Relaxed structures: PdS2O5

Biaxial strain was applied to PdS2O5 in the (010) plane. Positive strain is tensile. Indices refer to the conventional cell of the ordered crystal (C2/c). The atoms and the rest of the lattice relaxed, so that the only stress is the imposed one.

PdS2O5 (C2/c), relaxed in rev-vdW-DF2 (VASP):
{"group": "C2/c", "cell": {"a": 11.588, "b": 6.278, "c": 6.382, "beta": 90.24}, "sites": [["O", "4e", 0, 0.4788, 0.75], ["O", "8f", 0.1263, 0.2176, 0.9465], ["O", "8f", 0.1263, 0.2175, 0.5555], ["Pd", "4a", 0, 0, 0], ["S", "8f", 0.1304, 0.3547, 0.751]]}

PdS2O5 (C2/c), relaxed in r2SCAN+rVV10 (VASP):
{"group": "C2/c", "cell": {"a": 11.46, "b": 6.214, "c": 6.292, "beta": 90.14}, "sites": [["O", "4e", 0, 0.4802, 0.75], ["O", "8f", 0.1268, 0.22, 0.9467], ["O", "8f", 0.1268, 0.2199, 0.5546], ["Pd", "4a", 0, 0, 0], ["S", "8f", 0.1308, 0.3577, 0.7506]]}

PdS2O5 (C2/c), -1.2% biaxial strain in the (010) plane, relaxed in rev-vdW-DF2 (VASP):
{"group": "C2/c", "cell": {"a": 11.449, "b": 6.375, "c": 6.306, "beta": 90.24}, "sites": [["O", "4e", 0, 0.4738, 0.25], ["O", "8f", 0.1273, 0.2158, 0.4488], ["O", "8f", 0.1274, 0.2157, 0.0532], ["Pd", "4a", 0, 0, 0], ["S", "8f", 0.1318, 0.3509, 0.251]]}

PdS2O5 (C2/c), -1.2% biaxial strain in the (010) plane, relaxed in r2SCAN+rVV10 (VASP):
{"group": "C2/c", "cell": {"a": 11.322, "b": 6.307, "c": 6.219, "beta": 90.03}, "sites": [["O", "4e", 0, 0.4753, 0.25], ["O", "8f", 0.1277, 0.2182, 0.4486], ["O", "8f", 0.1278, 0.2181, 0.0519], ["Pd", "4a", 0, 0, 0], ["S", "8f", 0.1321, 0.354, 0.2502]]}

PdS2O5 (C2/c), +1.2% biaxial strain in the (010) plane, relaxed in rev-vdW-DF2 (VASP):
{"group": "C2/c", "cell": {"a": 11.727, "b": 6.187, "c": 6.459, "beta": 90.24}, "sites": [["O", "4e", 0, 0.4839, 0.75], ["O", "8f", 0.1252, 0.2194, 0.9443], ["O", "8f", 0.1252, 0.2193, 0.5577], ["Pd", "4a", 0, 0, 0], ["S", "8f", 0.129, 0.3584, 0.751]]}

PdS2O5 (C2/c), +1.2% biaxial strain in the (010) plane, relaxed in r2SCAN+rVV10 (VASP):
{"group": "C2/c", "cell": {"a": 11.597, "b": 6.119, "c": 6.37, "beta": 90.03}, "sites": [["O", "4e", 0, 0.4854, 0.75], ["O", "8f", 0.1257, 0.2218, 0.9439], ["O", "8f", 0.1257, 0.2218, 0.5564], ["Pd", "4a", 0, 0, 0], ["S", "8f", 0.1294, 0.3616, 0.7501]]}

PdS2O5 (C2/c), +2.4% biaxial strain in the (010) plane, relaxed in rev-vdW-DF2 (VASP):
{"group": "C2/c", "cell": {"a": 11.866, "b": 6.108, "c": 6.535, "beta": 90.24}, "sites": [["O", "4e", 0, 0.4882, 0.75], ["O", "8f", 0.1241, 0.2208, 0.942], ["O", "8f", 0.1241, 0.2208, 0.5599], ["Pd", "4a", 0, 0, 0], ["S", "8f", 0.1277, 0.3616, 0.7509]]}

PdS2O5 (C2/c), +2.4% biaxial strain in the (010) plane, relaxed in r2SCAN+rVV10 (VASP):
{"group": "C2/c", "cell": {"a": 11.735, "b": 6.038, "c": 6.446, "beta": 90.03}, "sites": [["O", "4e", 0, 0.49, 0.75], ["O", "8f", 0.1246, 0.2234, 0.9416], ["O", "8f", 0.1246, 0.2233, 0.5586], ["Pd", "4a", 0, 0, 0], ["S", "8f", 0.1281, 0.365, 0.7501]]}

PdS2O5 (C2/c), +2.4% biaxial strain in the (010) plane, other dimensions held, relaxed in rev-vdW-DF2 (VASP):
{"group": "C2/c", "cell": {"a": 11.866, "b": 6.278, "c": 6.535, "beta": 90.24}, "sites": [["O", "4e", 0, 0.4773, 0.75], ["O", "8f", 0.1237, 0.2161, 0.9421], ["O", "8f", 0.1237, 0.2161, 0.5597], ["Pd", "4a", 0, 0, 0], ["S", "8f", 0.1274, 0.3529, 0.7509]]}

PdS2O5 (C2/c), +2.4% biaxial strain in the (010) plane, other dimensions held, relaxed in r2SCAN+rVV10 (VASP):
{"group": "C2/c", "cell": {"a": 11.735, "b": 6.211, "c": 6.446, "beta": 90.03}, "sites": [["O", "4e", 0, 0.4791, 0.75], ["O", "8f", 0.1241, 0.2188, 0.5583], ["O", "8f", 0.1242, 0.2187, 0.9416], ["Pd", "4a", 0, 0, 0], ["S", "8f", 0.1277, 0.3563, 0.75]]}
